Relaxed crystal structures

InGaSe2 (P63mc), relaxed in HSE06+D3:
{"group": "P6_3mc", "cell": {"a": 3.844, "c": 16.162}, "sites": [["Ga", "2b", "1/3", "2/3", 0.17], ["In", "2b", "1/3", "2/3", 0.3309], ["Se", "2b", "1/3", "2/3", 0.6016], ["Se", "2b", "1/3", "2/3", 0.914]]}

InGaSeS (P63mc), relaxed in HSE06+D3:
{"group": "P6_3mc", "cell": {"a": 3.778, "c": 15.86}, "sites": [["Ga", "2b", "1/3", "2/3", 0.17], ["In", "2b", "1/3", "2/3", 0.3342], ["Se", "2b", "1/3", "2/3", 0.5988], ["S", "2b", "1/3", "2/3", 0.9102]]}

HgGa2Se2 (P63/mmc), relaxed in HSE06+D3:
{"group": "P6_3/mmc", "cell": {"a": 3.702, "c": 21.125}, "sites": [["Hg", "2c", "1/3", "2/3", 0.25], ["Ga", "4f", "1/3", "2/3", 0.1289], ["Se", "4f", "1/3", "2/3", 0.5729]]}

Ga2Se3 (Imm2), relaxed in HSE06+D3:
{"group": "Imm2", "cell": {"a": 3.805, "b": 11.461, "c": 5.458}, "sites": [["Ga", "4d", 0, 0.3405, 0], ["Se", "2b", 0, 0.5, 0.7363], ["Se", "4d", 0, 0.1567, 0.7804]]}

Ga2TeSe2 (Imm2), relaxed in HSE06+D3:
{"group": "Imm2", "cell": {"a": 3.855, "b": 11.934, "c": 5.563}, "sites": [["Ga", "4d", 0, 0.335, 0], ["Te", "2b", 0, 0.5, 0.717], ["Se", "4d", 0, 0.1604, 0.7731]]}

KGaSe2 (I-4m2), relaxed in HSE06+D3:
{"group": "I-4m2", "cell": {"a": 3.816, "c": 13.694}, "sites": [["K", "2a", 0, 0, 0], ["Ga", "2c", 0, 0.5, 0.25], ["Se", "4e", 0, 0, 0.3575]]}

Ga2TeSe2 (Pmmn), relaxed in HSE06+D3:
{"group": "Pmmn", "origin": 2, "cell": {"a": 3.857, "b": 12.936, "c": 5.231}, "sites": [["Te", "2a", 0.25, 0.25, 0.6655], ["Ga", "4e", 0.25, 0.3993, 0.9734], ["Se", "4e", 0.25, 0.5677, 0.7451]]}

Ga6TeSe4S4 (Pmmn), relaxed in HSE06+D3:
{"group": "Pmmn", "origin": 2, "cell": {"a": 11.168, "b": 12.344, "c": 5.193}, "sites": [["Te", "2a", 0.25, 0.25, 0.6504], ["Se", "4f", 0.5819, 0.25, 0.6923], ["Ga", "4e", 0.25, 0.4031, 0.9653], ["Ga", "8g", 0.5794, 0.3945, 0.9766], ["Se", "4e", 0.25, 0.5789, 0.7346], ["S", "8g", 0.5859, 0.5641, 0.7676]]}

Ga6Se5S4 (Pmmn), relaxed in HSE06+D3:
{"group": "Pmmn", "origin": 2, "cell": {"a": 11.121, "b": 12.105, "c": 5.172}, "sites": [["Se", "2a", 0.25, 0.25, 0.6815], ["Se", "4f", 0.5796, 0.25, 0.6809], ["Ga", "4e", 0.25, 0.3968, 0.9667], ["Ga", "8g", 0.5803, 0.3954, 0.9704], ["Se", "4e", 0.25, 0.576, 0.7369], ["S", "8g", 0.5853, 0.5696, 0.7667]]}
